Relaxed structures from a DFT study of these cases:
- an O vacancy with added 2 F near the interface of amorphous SiO2 on amorphous InGaZnO4
- an O vacancy near the interface of amorphous SiO2 on amorphous InGaZnO4

They can include metastable forms and reference structures, such as a clean host or a free molecule. Learned potentials proposed many of the starting structures, and made any amorphous part.

A periodic cell (F2Ga20In20O149Si35Zn20), relaxed in r2SCAN:
246
Lattice="11 0 0 0 11 0 0 0 26.3236" pbc="T T T"
O 6.709 4.614 0.001
O 7.489 9.941 0.081
Si 9.158 10.02 0.105
O 6.77 1.896 0.43
O 1.358 7.704 0.446
O 9.639 0.47 0.472
F 2.051 2.66 0.539
O 4.561 3.518 0.549
Zn 8.847 2.132 0.633
Zn 0.475 5.763 0.63
F 2.767 5.461 0.711
In 4.966 5.743 0.743
O 2.187 10.846 0.732
Ga 6.256 0.183 0.766
O 9.464 6.062 0.983
O 9.685 8.954 1.249
O 6.299 7.549 1.273
Ga 0.466 8.627 1.822
In 8.306 7.356 1.985
O 8.954 3.244 2.208
Zn 2.895 4.106 2.189
O 0.898 4.65 2.264
In 1.964 0.959 2.386
Zn 5.225 8.802 2.543
O 6.138 10.61 2.503
O 3.34 8.221 2.607
O 4.498 5.295 2.735
Ga 10.61 3.496 2.915
O 0.935 9.96 3.04
O 0.235 1.786 3.113
O 10.986 7.334 3.102
O 6.004 2.664 3.214
O 2.942 2.617 3.427
O 3.519 10.95 3.402
Zn 7.876 2.357 3.497
O 8.175 8.421 3.745
Ga 5.733 4.392 3.781
Zn 3.901 6.823 3.849
Ga 2.585 9.423 3.766
O 7.188 5.54 3.927
Zn 7.522 10.198 3.912
Zn 0.813 5.78 4.003
In 5.136 0.986 4.074
O 8.612 0.748 4.274
O 5.326 8.065 4.45
O 10.431 4.351 4.602
In 10.695 0.575 4.732
In 10.026 8.098 4.783
O 2.508 6.046 4.904
Zn 6.953 7.26 5.094
Ga 2.649 2.232 5.218
O 4.874 4.532 5.438
In 8.503 4.81 5.442
O 6.3 10.778 5.361
O 1.681 0.718 5.455
O 2.648 8.979 5.539
O 7.336 3.069 5.588
O 10.554 9.784 5.756
O 4.336 1.83 5.894
O 8.722 6.844 5.911
Zn 5.141 9.225 6.046
O 0.289 6.91 6.058
Ga 3.281 4.971 6.311
In 7.965 1.159 6.409
O 10.1 1.805 6.373
O 1.965 3.569 6.364
Zn 10.957 3.557 6.472
Ga 1.984 7.511 6.452
Ga 5.719 3.47 6.752
O 6.338 7.886 7.071
In 2.044 10.469 7.123
O 9.528 4.705 7.359
O 3.149 6.422 7.408
Ga 10.082 6.573 7.485
O 6.183 1.782 7.632
O 4.271 10.099 7.552
O 8.251 10.479 7.605
Ga 4.553 0.919 7.686
O 6.682 4.874 7.656
Zn 10.123 9.757 7.658
O 4.093 3.882 7.905
Ga 7.614 8.8 8.015
O 1.628 8.598 8.065
O 2.795 1.233 8.19
O 9.316 8.063 8.31
Zn 10.381 1.578 8.406
Ga 2.441 3.011 8.41
Zn 5.734 6.566 8.432
O 0.404 10.948 8.445
O 8.529 2.188 8.524
Ga 8.017 4 8.646
O 0.587 3.201 8.748
O 0.455 6.099 8.739
Ga 6.869 1.446 9.44
In 2.326 6.978 9.357
O 4.381 7.632 9.513
Ga 10.812 4.651 9.647
O 5.07 0.685 9.694
O 6.894 9.063 9.7
In 4.802 9.598 9.787
O 6.65 3.286 9.943
Zn 4.866 4.089 9.851
O 8.98 4.921 9.953
Zn 0.968 9.687 9.963
O 3.145 3.038 10.225
O 6.29 6.087 10.435
O 3.498 5.558 10.565
O 2.864 10.127 10.753
O 10.339 10.378 10.838
O 7.675 0.702 10.924
In 3.146 1.137 10.962
O 1.388 8.025 11.037
In 8.402 9.658 10.986
Ga 7.945 5.86 11.228
O 0.553 4.991 11.312
Ga 4.78 6.735 11.324
O 9.771 2.551 11.418
Zn 2.377 4.276 11.513
O 8.963 7.33 11.674
Ga 10.582 0.934 11.827
In 7.741 2.68 11.838
O 1.281 1.635 11.956
O 4.773 8.515 12.042
In 0.142 6.941 12.313
O 5.7 2.545 12.36
Zn 10.583 3.872 12.6
O 7.609 4.671 12.601
In 2.693 8.965 12.716
O 7.595 9.489 12.902
O 3.596 1.131 13.048
O 4.565 5.742 13.078
O 9.921 0.087 13.398
O 2.185 6.896 13.362
Si 5.097 1.558 13.535
O 2.45 4.194 13.45
Ga 5.752 9.217 13.533
O 5.923 0.158 13.639
O 10.231 5.54 13.62
Zn 8.516 7.893 13.582
O 10.418 8.421 13.683
Zn 7.9 0.233 13.769
O 1.367 10.2 13.755
In 5.945 4.238 13.9
Si 3.105 5.652 13.884
In 1.901 2.057 13.987
O 8.211 2.133 14.017
O 10.856 2.724 14.13
Si 10.83 9.92 14.136
O 6.588 7.749 14.4
O 4.057 9.265 14.495
O 5.077 2.548 14.788
Si 9.467 2.591 14.964
Si 9.749 5.494 15.161
O 8.629 6.681 15.378
O 9.086 4.07 15.521
O 3.394 5.682 15.478
O 6.349 5.297 15.553
Si 6.971 6.74 15.62
O 10.343 10.066 15.698
O 2.062 2.044 15.975
O 0.022 5.744 16.105
Si 4.03 9.741 16.062
O 9.729 1.599 16.208
O 5.347 10.661 16.253
O 7.87 10.845 16.413
O 2.714 10.55 16.512
Si 9.481 0.061 16.634
Si 3.554 5.162 17.01
O 6.641 7.415 17.048
Si 2.43 1.035 17.148
O 4.349 3.78 17.072
O 4.22 8.5 17.063
Si 6.487 0.247 17.211
O 6.278 1.84 17.4
O 2.052 5.004 17.626
Si 0.546 5.592 17.613
Si 4.921 2.57 17.948
Si 5.24 7.538 17.861
O 3.75 1.455 18.014
O 4.414 6.16 17.961
O 1.229 0.96 18.236
O 0.547 7.1 18.218
O 9.867 10.833 18.177
O 10.532 4.659 18.481
O 6.473 10.565 18.679
Si 10.86 0.783 19.049
O 10.039 2.165 19.266
O 5.701 8.129 19.307
O 5.31 3.135 19.427
O 2.573 8.259 19.532
Si 10.282 3.68 19.745
Si 1.151 7.49 19.651
Si 5.866 9.658 19.863
O 4.35 10.069 20.298
O 0.163 0.108 20.481
O 3.071 4.004 20.467
O 1.399 6.118 20.453
O 0.147 8.463 20.466
O 0.592 3.631 20.675
Si 4.659 3.894 20.681
O 9.063 4.218 20.701
O 5.175 5.427 20.849
Si 3.303 8.955 20.81
Si 1.738 4.671 21.053
O 6.753 9.809 21.196
Si 0.555 9.79 21.319
O 4.014 7.774 21.678
O 2.144 9.706 21.655
O 4.948 3.081 22.048
Si 4.955 6.509 22.03
Si 8.769 4.025 22.283
O 6.441 6.998 22.389
O 7.528 3.033 22.496
O 1.82 4.892 22.645
O 10.79 9.808 22.725
Si 6.728 10.377 22.734
O 6.054 0.849 22.795
O 8.86 8.025 22.892
Si 6.098 2.441 22.979
O 10.111 3.506 23.012
O 8.427 5.42 23.108
O 8.298 10.592 23.133
O 4.281 5.733 23.311
Si 7.762 6.916 23.272
Si 9.405 9.463 23.44
O 6.008 9.365 23.736
Si 2.798 5.31 23.843
O 5.816 2.854 24.519
Si 10.527 3.516 24.579
O 2.197 6.628 24.584
O 0.736 2.445 24.745
O 2.914 3.927 24.72
O 7.443 6.973 24.877
O 3.075 1.155 24.993
O 9.676 9.389 25.028
O 2.734 9.318 25.075
Si 2.269 2.542 25.236
O 10.863 4.985 25.204
O 9.122 3.187 25.366
In 6.012 8.522 25.578
In 8.589 5.265 25.659
Si 2.603 7.786 25.66
Si 3.185 10.711 25.827
O 4.194 7.431 26.015
Si 5.92 3.168 26.107
O 4.778 10.463 26.231

A periodic cell (F2Ga20In20O149Si35Zn20), relaxed in r2SCAN:
246
Lattice="11 0 0 0 11 0 0 0 26.3236" pbc="T T T"
O 6.736 4.609 0.05
O 7.374 10.072 0.14
Si 9.039 10.09 0.131
O 6.616 1.966 0.407
O 9.586 0.522 0.48
F 1.993 2.512 0.467
O 4.444 3.858 0.505
O 1.379 7.522 0.549
Zn 8.697 2.142 0.602
Zn 0.341 5.717 0.607
O 2.054 10.559 0.749
Ga 5.897 0.31 0.822
In 5.239 5.888 0.882
O 9.419 6.065 0.911
O 9.669 8.999 1.23
O 6.384 7.632 1.317
F 4.253 1.282 1.36
Ga 0.461 8.646 1.798
In 8.403 7.375 2.04
Zn 3.125 3.952 2.121
O 1.135 4.626 2.106
O 9.107 3.247 2.156
In 2.21 0.899 2.299
O 6.115 10.633 2.526
O 3.357 8.197 2.649
Zn 5.22 8.864 2.622
O 4.504 5.324 2.748
Ga 10.805 3.439 2.808
O 0.457 1.752 3.042
O 10.899 7.28 3.036
O 0.9 9.874 3.122
O 6.088 2.734 3.195
Zn 7.964 2.418 3.44
O 3.089 2.577 3.471
O 3.524 10.873 3.569
Ga 5.79 4.433 3.811
O 8.205 8.472 3.766
Ga 2.555 9.364 3.824
Zn 7.576 10.267 3.846
O 7.247 5.587 3.858
Zn 0.89 5.795 3.905
Zn 3.934 6.835 3.926
In 5.145 1.05 4.013
O 8.688 0.803 4.199
O 10.563 4.345 4.477
O 5.362 8.074 4.482
In 10.771 0.581 4.655
In 10.077 8.129 4.774
O 2.519 6.025 4.903
Zn 7.008 7.289 5.106
Ga 2.691 2.205 5.239
In 8.625 4.819 5.336
O 6.372 10.852 5.322
O 1.693 0.728 5.519
O 4.931 4.589 5.453
O 7.398 3.133 5.565
O 2.627 8.956 5.593
O 10.474 9.841 5.744
O 4.392 1.851 5.897
O 8.768 6.832 5.872
Zn 5.238 9.295 6.032
O 0.309 6.946 6.063
In 8.011 1.177 6.348
O 10.139 1.832 6.306
Ga 3.308 4.968 6.314
Zn 0.018 3.568 6.425
O 2.01 3.562 6.366
Ga 1.987 7.51 6.517
Ga 5.778 3.504 6.755
O 6.387 7.914 7.068
In 2.106 10.477 7.156
O 9.585 4.71 7.298
O 3.15 6.403 7.427
Ga 10.098 6.584 7.475
O 4.327 10.123 7.528
O 6.252 1.816 7.608
Ga 4.621 0.944 7.681
O 6.714 4.899 7.686
Zn 10.123 9.823 7.651
O 8.233 10.551 7.667
O 4.138 3.893 7.906
Ga 7.643 8.837 8.022
O 1.675 8.615 8.128
O 2.862 1.243 8.222
Zn 10.445 1.613 8.345
O 9.346 8.099 8.273
Ga 2.495 3.022 8.421
Zn 5.781 6.586 8.439
O 0.44 10.973 8.431
O 8.601 2.209 8.499
Ga 8.066 4.006 8.62
O 0.47 6.126 8.743
O 0.643 3.219 8.752
Ga 6.968 1.419 9.399
In 2.358 6.971 9.388
O 4.419 7.631 9.511
Ga 10.852 4.662 9.643
O 5.153 0.676 9.665
O 6.926 9.023 9.715
In 4.841 9.599 9.777
O 6.714 3.262 9.93
Zn 4.935 4.09 9.854
O 9.016 4.947 9.92
Zn 0.999 9.671 9.942
O 3.207 3.048 10.237
O 6.298 6.052 10.449
O 3.515 5.566 10.582
O 2.905 10.127 10.741
O 10.373 10.354 10.817
O 7.738 0.684 10.915
In 3.175 1.136 10.938
In 8.442 9.624 10.988
O 1.417 8.028 11.061
Ga 7.97 5.847 11.22
O 0.582 4.989 11.315
Ga 4.8 6.73 11.338
O 9.793 2.558 11.405
Zn 2.409 4.267 11.522
O 8.981 7.32 11.676
Ga 10.596 0.929 11.783
In 7.758 2.673 11.818
O 1.298 1.624 11.931
O 4.784 8.503 12.053
In 0.166 6.932 12.323
O 5.719 2.538 12.353
Zn 10.606 3.864 12.598
O 7.635 4.662 12.597
In 2.702 8.965 12.717
O 7.602 9.466 12.893
O 3.609 1.128 13.035
O 4.575 5.729 13.094
O 9.931 0.083 13.36
O 2.195 6.887 13.373
Si 5.109 1.552 13.527
O 2.457 4.18 13.459
Ga 5.756 9.211 13.541
O 5.931 0.147 13.623
O 10.244 5.53 13.621
Zn 8.526 7.881 13.59
Zn 7.91 0.229 13.7
O 10.428 8.419 13.676
O 1.371 10.207 13.762
In 5.967 4.227 13.896
Si 3.11 5.639 13.894
In 1.9 2.023 13.972
O 8.214 2.118 13.998
O 10.86 2.708 14.129
Si 10.828 9.924 14.122
O 6.591 7.76 14.429
O 4.051 9.255 14.498
O 5.094 2.539 14.783
Si 9.464 2.574 14.952
Si 9.745 5.477 15.156
O 8.629 6.667 15.374
O 9.075 4.054 15.503
O 3.379 5.679 15.492
O 6.345 5.292 15.553
Si 6.971 6.733 15.633
O 10.308 10.066 15.675
O 2.043 2.002 15.963
O 0.009 5.717 16.114
Si 4.017 9.73 16.066
O 9.705 1.587 16.205
O 5.315 10.678 16.238
O 7.842 10.832 16.446
O 2.688 10.512 16.532
Si 9.453 0.049 16.631
Si 3.532 5.159 17.022
Si 2.402 1.005 17.148
O 4.313 3.768 17.078
O 6.648 7.388 17.075
O 4.237 8.495 17.071
Si 6.45 0.245 17.214
O 6.251 1.84 17.412
O 2.032 5.013 17.649
Si 0.513 5.568 17.627
Si 4.884 2.554 17.948
Si 5.241 7.523 17.875
O 3.722 1.432 18.01
O 4.405 6.15 17.971
O 1.204 0.954 18.245
O 0.472 7.071 18.244
O 9.858 10.805 18.168
O 10.504 4.617 18.483
O 6.387 10.558 18.678
Si 10.833 0.76 19.052
O 9.991 2.132 19.272
O 5.68 8.114 19.33
O 5.248 3.109 19.438
O 2.502 8.209 19.559
Si 10.221 3.649 19.749
Si 1.067 7.463 19.679
Si 5.799 9.655 19.872
O 4.275 10.017 20.315
O 2.989 3.998 20.449
O 0.132 0.087 20.489
O 1.291 6.095 20.498
O 0.072 8.449 20.488
O 0.514 3.602 20.703
Si 4.573 3.862 20.679
O 8.982 4.196 20.682
Si 3.234 8.902 20.835
O 5.107 5.384 20.864
Si 1.66 4.645 21.068
O 6.68 9.874 21.199
Si 0.496 9.771 21.342
O 3.93 7.715 21.713
O 2.082 9.66 21.684
O 4.82 3.034 22.048
Si 4.88 6.454 22.053
Si 8.678 4.038 22.267
O 6.362 6.964 22.395
O 7.392 3.109 22.51
O 1.769 4.848 22.663
Si 6.685 10.415 22.744
O 10.735 9.799 22.752
O 5.991 0.875 22.899
O 8.766 8.063 22.898
Si 5.984 2.476 23.014
O 10.009 3.468 22.979
O 8.399 5.452 23.099
O 8.263 10.656 23.085
O 4.226 5.645 23.331
Si 7.685 6.939 23.274
Si 9.325 9.5 23.447
O 6.03 9.339 23.723
Si 2.782 5.119 23.872
O 5.657 2.96 24.532
Si 10.412 3.424 24.547
O 2.843 3.671 24.642
O 0.582 2.307 24.703
O 2.21 6.314 24.817
O 7.367 6.963 24.882
O 2.876 0.911 24.962
O 2.63 9.088 25.049
O 9.528 9.434 25.042
Si 2.121 2.327 25.166
O 10.799 4.874 25.189
O 8.985 3.15 25.301
In 8.56 5.256 25.585
In 6.028 8.6 25.616
Si 2.596 7.606 25.736
Si 3.051 10.489 25.819
Si 5.801 3.263 26.12
O 4.177 7.33 26.13
O 4.667 10.266 26.157

A periodic cell (F2Ga20In20O149Si35Zn20), relaxed in r2SCAN:
246
Lattice="11 0 0 0 11 0 0 0 26.3236" pbc="T T T"
O 6.738 4.607 0.052
O 7.376 10.071 0.139
Si 9.041 10.089 0.13
O 6.617 1.964 0.406
O 9.588 0.522 0.479
F 1.994 2.512 0.467
O 4.446 3.857 0.504
O 1.38 7.521 0.549
Zn 8.698 2.14 0.601
Zn 0.342 5.716 0.608
O 2.055 10.557 0.749
Ga 5.899 0.308 0.822
In 5.24 5.886 0.882
O 9.42 6.065 0.911
O 9.671 8.999 1.229
O 6.385 7.632 1.317
F 4.254 1.28 1.361
Ga 0.462 8.645 1.798
In 8.404 7.377 2.038
Zn 3.126 3.949 2.12
O 1.136 4.624 2.107
O 9.107 3.246 2.156
In 2.209 0.897 2.3
O 6.116 10.631 2.526
O 3.357 8.196 2.649
Zn 5.22 8.863 2.622
O 4.504 5.322 2.748
Ga 10.805 3.438 2.808
O 0.457 1.751 3.043
O 10.902 7.28 3.036
O 0.902 9.874 3.121
O 6.088 2.732 3.195
Zn 7.964 2.417 3.44
O 3.089 2.575 3.471
O 3.525 10.871 3.569
Ga 5.79 4.431 3.811
O 8.206 8.471 3.766
Ga 2.556 9.363 3.824
Zn 7.577 10.265 3.846
O 7.247 5.585 3.86
Zn 0.89 5.793 3.905
Zn 3.935 6.833 3.926
In 5.146 1.049 4.013
O 8.688 0.801 4.199
O 10.562 4.344 4.478
O 5.362 8.072 4.481
In 10.772 0.58 4.656
In 10.077 8.127 4.773
O 2.519 6.024 4.904
Zn 7.008 7.287 5.106
Ga 2.691 2.204 5.239
In 8.624 4.817 5.336
O 6.372 10.851 5.322
O 1.693 0.727 5.518
O 4.93 4.587 5.453
O 7.397 3.131 5.565
O 2.628 8.954 5.593
O 10.478 9.839 5.744
O 4.392 1.85 5.897
O 8.768 6.831 5.872
Zn 5.237 9.294 6.032
O 0.309 6.944 6.063
In 8.011 1.177 6.348
O 10.139 1.831 6.307
Ga 3.308 4.967 6.314
Zn 0.017 3.567 6.426
O 2.009 3.561 6.366
Ga 1.986 7.508 6.517
Ga 5.778 3.503 6.755
O 6.387 7.913 7.068
In 2.106 10.476 7.156
O 9.585 4.709 7.298
O 3.15 6.402 7.427
Ga 10.098 6.583 7.475
O 4.326 10.122 7.528
O 6.251 1.814 7.609
Zn 10.124 9.82 7.65
Ga 4.62 0.944 7.681
O 6.713 4.899 7.685
O 8.234 10.549 7.665
O 4.138 3.892 7.906
Ga 7.643 8.836 8.022
O 1.674 8.614 8.127
O 2.861 1.242 8.222
Zn 10.444 1.611 8.346
O 9.346 8.097 8.273
Ga 2.494 3.021 8.421
Zn 5.78 6.586 8.439
O 0.439 10.972 8.431
O 8.6 2.208 8.499
Ga 8.065 4.005 8.62
O 0.47 6.125 8.742
O 0.642 3.218 8.751
Ga 6.966 1.421 9.4
In 2.357 6.971 9.388
O 4.418 7.631 9.511
Ga 10.851 4.662 9.643
O 5.151 0.676 9.666
O 6.926 9.024 9.715
In 4.841 9.599 9.778
O 6.713 3.263 9.93
Zn 4.933 4.09 9.854
O 9.015 4.947 9.92
Zn 0.999 9.672 9.943
O 3.206 3.048 10.237
O 6.298 6.053 10.449
O 3.515 5.566 10.581
O 2.904 10.127 10.741
O 10.373 10.356 10.817
O 7.737 0.685 10.915
In 3.175 1.136 10.94
In 8.441 9.625 10.988
O 1.416 8.028 11.06
Ga 7.969 5.848 11.22
O 0.581 4.989 11.315
Ga 4.8 6.73 11.338
O 9.793 2.558 11.405
Zn 2.408 4.267 11.522
O 8.98 7.32 11.675
Ga 10.596 0.93 11.784
In 7.758 2.674 11.819
O 1.298 1.625 11.931
O 4.783 8.503 12.053
In 0.165 6.933 12.323
O 5.719 2.538 12.353
Zn 10.606 3.864 12.598
O 7.634 4.662 12.597
In 2.701 8.965 12.717
O 7.601 9.466 12.893
O 3.608 1.128 13.036
O 4.574 5.73 13.094
O 9.93 0.083 13.36
O 2.194 6.887 13.373
Si 5.109 1.552 13.527
O 2.456 4.181 13.459
Ga 5.756 9.211 13.541
O 5.931 0.147 13.624
O 10.243 5.531 13.621
Zn 8.525 7.881 13.589
Zn 7.91 0.23 13.7
O 10.427 8.419 13.675
O 1.37 10.207 13.761
In 5.966 4.228 13.896
Si 3.11 5.64 13.894
In 1.9 2.025 13.972
O 8.213 2.118 13.998
O 10.86 2.708 14.129
Si 10.828 9.924 14.122
O 6.591 7.76 14.428
O 4.05 9.255 14.498
O 5.093 2.539 14.783
Si 9.464 2.574 14.952
Si 9.745 5.477 15.156
O 8.628 6.668 15.374
O 9.074 4.054 15.503
O 3.378 5.68 15.492
O 6.345 5.292 15.553
Si 6.97 6.733 15.632
O 10.307 10.066 15.674
O 2.042 2.003 15.964
O 0.009 5.718 16.114
Si 4.016 9.73 16.065
O 9.704 1.587 16.206
O 5.315 10.678 16.237
O 7.841 10.832 16.445
O 2.687 10.513 16.531
Si 9.452 0.049 16.63
Si 3.532 5.159 17.022
Si 2.401 1.006 17.148
O 4.313 3.768 17.077
O 6.647 7.388 17.074
O 4.236 8.496 17.071
Si 6.45 0.245 17.213
O 6.251 1.84 17.41
O 2.032 5.013 17.649
Si 0.512 5.567 17.627
Si 4.884 2.555 17.947
Si 5.24 7.524 17.875
O 3.721 1.432 18.009
O 4.404 6.151 17.971
O 1.204 0.953 18.245
O 0.471 7.07 18.245
O 9.857 10.805 18.168
O 10.504 4.616 18.482
O 6.386 10.559 18.678
Si 10.832 0.759 19.052
O 9.99 2.131 19.273
O 5.68 8.114 19.33
O 5.248 3.109 19.437
O 2.502 8.207 19.559
Si 10.222 3.648 19.748
Si 1.068 7.461 19.679
Si 5.799 9.655 19.871
O 4.274 10.017 20.315
O 2.989 3.997 20.45
O 0.132 0.086 20.489
O 1.292 6.094 20.499
O 0.072 8.447 20.489
O 0.515 3.6 20.702
Si 4.574 3.861 20.678
O 8.983 4.196 20.682
Si 3.235 8.902 20.835
O 5.108 5.384 20.864
Si 1.661 4.644 21.068
O 6.68 9.874 21.198
Si 0.496 9.77 21.341
O 3.931 7.715 21.713
O 2.083 9.659 21.684
O 4.821 3.034 22.047
Si 4.88 6.453 22.053
Si 8.679 4.037 22.266
O 6.362 6.963 22.395
O 7.393 3.107 22.509
O 1.769 4.846 22.664
Si 6.685 10.414 22.744
O 10.735 9.799 22.752
O 5.991 0.875 22.899
O 8.767 8.062 22.898
Si 5.986 2.475 23.014
O 10.01 3.467 22.978
O 8.399 5.451 23.099
O 8.264 10.655 23.085
O 4.226 5.644 23.33
Si 7.686 6.938 23.274
Si 9.325 9.499 23.446
O 6.031 9.338 23.723
Si 2.782 5.117 23.872
O 5.66 2.961 24.532
Si 10.413 3.423 24.547
O 2.844 3.67 24.643
O 0.583 2.305 24.703
O 2.21 6.314 24.816
O 7.367 6.962 24.882
O 2.877 0.91 24.962
O 2.631 9.088 25.049
O 9.53 9.433 25.041
Si 2.122 2.326 25.166
O 10.8 4.873 25.19
O 8.986 3.149 25.301
In 8.561 5.255 25.585
In 6.029 8.599 25.616
Si 2.597 7.605 25.735
Si 3.053 10.488 25.819
Si 5.803 3.263 26.12
O 4.178 7.328 26.129
O 4.668 10.265 26.157

A periodic cell (F2Ga20In20O149Si35Zn20), relaxed in r2SCAN:
246
Lattice="11 0 0 0 11 0 0 0 26.3236" pbc="T T T"
O 6.958 4.564 0.021
Si 9.317 10.008 0.058
O 9.752 0.496 0.217
O 7.632 9.938 0.167
F 2.578 2.504 0.414
O 6.76 1.923 0.472
O 1.554 7.514 0.54
O 4.695 3.837 0.569
Zn 0.502 5.765 0.615
Ga 6.342 0.183 0.728
Zn 9.113 2.153 0.705
O 2.256 10.686 0.735
In 5.475 5.833 0.943
O 9.598 6.024 0.982
O 6.72 7.472 1.137
O 9.998 9.033 1.198
F 0.364 2.308 1.336
In 8.667 7.534 1.953
Ga 0.857 8.666 1.982
Zn 3.091 4.054 2.124
In 1.838 1.032 2.23
O 1.177 4.741 2.227
O 9.113 3.175 2.324
O 6.044 10.779 2.48
O 4.384 5.476 2.719
Zn 4.592 9.401 2.728
Ga 10.829 3.503 2.882
O 2.639 8.469 2.864
O 10.901 7.448 3.128
O 0.719 10.301 3.106
O 6.01 2.864 3.19
O 3.159 2.503 3.285
O 3.489 10.917 3.36
Zn 7.853 2.466 3.525
O 8.156 8.544 3.711
O 0.693 2.135 3.845
Ga 5.619 4.538 3.82
Zn 3.644 7.031 3.794
O 7.074 5.653 3.909
Zn 7.375 10.282 3.88
In 5.004 1.223 3.991
Zn 0.774 5.889 3.969
O 5.142 8.229 4.246
Ga 2.212 9.867 4.21
O 8.571 0.791 4.261
O 10.396 4.519 4.506
In 10.623 0.569 4.771
O 2.428 6.09 4.935
Zn 6.824 7.399 4.908
In 9.922 8.155 4.853
Ga 2.382 2.189 5.038
O 6.137 10.915 5.284
O 1.773 0.446 5.444
In 8.457 4.926 5.357
O 4.792 4.606 5.462
O 7.3 3.167 5.597
O 2.684 8.937 5.707
O 4.13 1.895 5.823
O 10.651 9.772 5.809
O 8.577 6.935 5.903
Zn 5.005 9.309 5.963
O 0.188 6.948 6.111
O 1.855 3.528 6.286
Zn 10.864 3.619 6.346
Ga 3.157 4.939 6.296
In 7.887 1.231 6.385
O 10.073 1.832 6.383
Ga 1.888 7.49 6.528
Ga 5.66 3.557 6.757
O 6.198 7.938 6.935
O 9.439 4.742 7.303
In 2 10.44 7.297
O 8.201 10.447 7.394
Ga 4.442 0.999 7.527
O 3.001 6.348 7.459
Ga 10.001 6.588 7.533
O 6.073 1.844 7.586
O 4.245 10.163 7.56
O 6.592 4.935 7.691
Zn 10.056 9.781 7.68
O 3.998 3.876 7.884
Ga 7.518 8.809 7.877
O 2.73 1.244 8.215
O 1.549 8.582 8.178
O 9.207 8.089 8.306
Zn 10.316 1.628 8.398
Ga 2.362 3.015 8.413
Zn 5.666 6.619 8.39
O 8.43 2.196 8.469
O 0.309 10.972 8.5
Ga 7.957 4.024 8.611
O 0.527 3.221 8.751
O 0.359 6.129 8.794
Ga 6.744 1.482 9.427
In 2.28 6.949 9.412
O 4.341 7.643 9.487
O 6.836 9.117 9.577
O 5.003 0.72 9.713
Ga 10.773 4.647 9.678
In 4.748 9.63 9.72
Zn 4.8 4.097 9.825
O 6.588 3.315 9.927
O 8.938 4.885 9.941
Zn 0.911 9.651 10.018
O 3.087 3.048 10.222
O 6.296 6.149 10.429
O 3.495 5.559 10.585
O 2.824 10.119 10.733
O 7.645 0.713 10.849
In 3.135 1.133 10.948
In 8.336 9.658 10.897
O 10.293 10.335 10.88
O 1.379 8 11.09
Ga 7.929 5.853 11.223
O 0.535 4.972 11.333
Ga 4.784 6.743 11.321
O 9.766 2.52 11.415
Zn 2.364 4.271 11.533
O 8.972 7.301 11.668
Ga 10.572 0.902 11.843
In 7.733 2.666 11.806
O 1.269 1.604 11.965
O 4.76 8.512 12.034
O 5.708 2.524 12.356
In 0.132 6.913 12.353
Zn 10.566 3.841 12.614
O 7.608 4.647 12.584
In 2.697 8.941 12.717
O 7.575 9.488 12.827
O 3.6 1.114 13.037
O 4.573 5.735 13.079
O 9.923 0.068 13.429
O 2.188 6.875 13.391
Si 5.099 1.543 13.531
O 2.462 4.177 13.462
Zn 8.511 7.907 13.545
Ga 5.757 9.207 13.515
O 10.232 5.504 13.644
O 5.929 0.144 13.656
Zn 7.906 0.215 13.74
O 10.405 8.4 13.707
O 1.37 10.171 13.748
In 5.953 4.223 13.893
Si 3.12 5.635 13.896
In 1.907 2.039 13.985
O 8.215 2.114 14.009
O 10.858 2.696 14.141
Si 10.839 9.896 14.149
O 6.643 7.761 14.392
O 4.08 9.226 14.495
O 5.072 2.539 14.779
Si 9.465 2.561 14.972
Si 9.756 5.463 15.188
O 8.654 6.658 15.41
O 9.085 4.038 15.537
O 6.356 5.303 15.533
O 3.425 5.654 15.487
Si 7.001 6.736 15.615
O 10.396 10.044 15.72
O 2.089 2.028 15.971
O 0.04 5.69 16.127
Si 4.059 9.703 16.06
O 9.729 1.569 16.217
O 5.39 10.598 16.264
O 7.91 10.78 16.429
O 2.749 10.53 16.483
Si 9.514 0.027 16.646
Si 3.597 5.131 17.015
O 6.654 7.413 17.039
Si 2.473 1.009 17.129
O 4.409 3.759 17.08
O 4.221 8.467 17.073
Si 6.528 0.2 17.212
O 6.324 1.798 17.363
O 2.097 4.954 17.63
Si 0.589 5.539 17.625
Si 4.976 2.529 17.927
Si 5.261 7.52 17.863
O 3.798 1.422 17.988
O 4.448 6.135 17.971
O 1.284 0.914 18.226
O 0.596 7.047 18.234
O 9.911 10.794 18.187
O 10.594 4.603 18.509
O 6.511 10.557 18.7
Si 10.929 0.721 19.052
O 10.124 2.105 19.294
O 5.737 8.115 19.306
O 5.38 3.059 19.416
O 2.628 8.216 19.536
Si 1.215 7.432 19.66
Si 10.366 3.617 19.77
Si 5.9 9.643 19.875
O 4.381 10.041 20.304
O 1.497 6.059 20.448
O 0.258 0.033 20.471
O 3.158 3.925 20.497
O 0.213 8.39 20.496
O 0.676 3.589 20.703
Si 4.753 3.83 20.671
O 9.138 4.119 20.727
O 5.258 5.37 20.796
Si 3.366 8.898 20.815
Si 1.833 4.622 21.067
O 6.763 9.8 21.224
Si 0.631 9.726 21.331
O 4.105 7.715 21.663
O 2.213 9.623 21.688
O 5.077 3.037 22.044
Si 5.066 6.454 21.978
Si 8.883 3.94 22.314
O 6.559 6.944 22.305
O 7.638 2.963 22.585
O 1.942 4.885 22.656
O 10.864 9.783 22.734
O 8.952 7.979 22.795
Si 6.784 10.339 22.772
O 6.116 0.812 22.91
Si 6.183 2.412 23.037
O 10.233 3.43 23.037
O 8.56 5.369 23.075
O 8.367 10.545 23.114
Si 7.874 6.859 23.197
O 4.437 5.663 23.272
Si 9.465 9.403 23.404
Si 2.998 5.157 23.83
O 6.106 9.299 23.782
O 5.847 2.884 24.556
Si 10.658 3.459 24.605
O 3.126 3.704 24.576
O 0.866 2.381 24.779
O 2.461 6.354 24.785
O 7.563 6.915 24.797
O 3.122 0.91 24.874
O 9.686 9.252 24.991
Si 2.43 2.358 25.12
O 2.861 9.11 25.102
O 0.014 4.948 25.175
O 9.255 3.178 25.396
In 8.757 5.281 25.612
In 6.216 8.47 25.632
Si 2.787 7.613 25.765
Si 3.259 10.54 25.815
Si 6.019 3.233 26.134
O 4.334 7.348 26.28
O 4.852 10.354 26.265
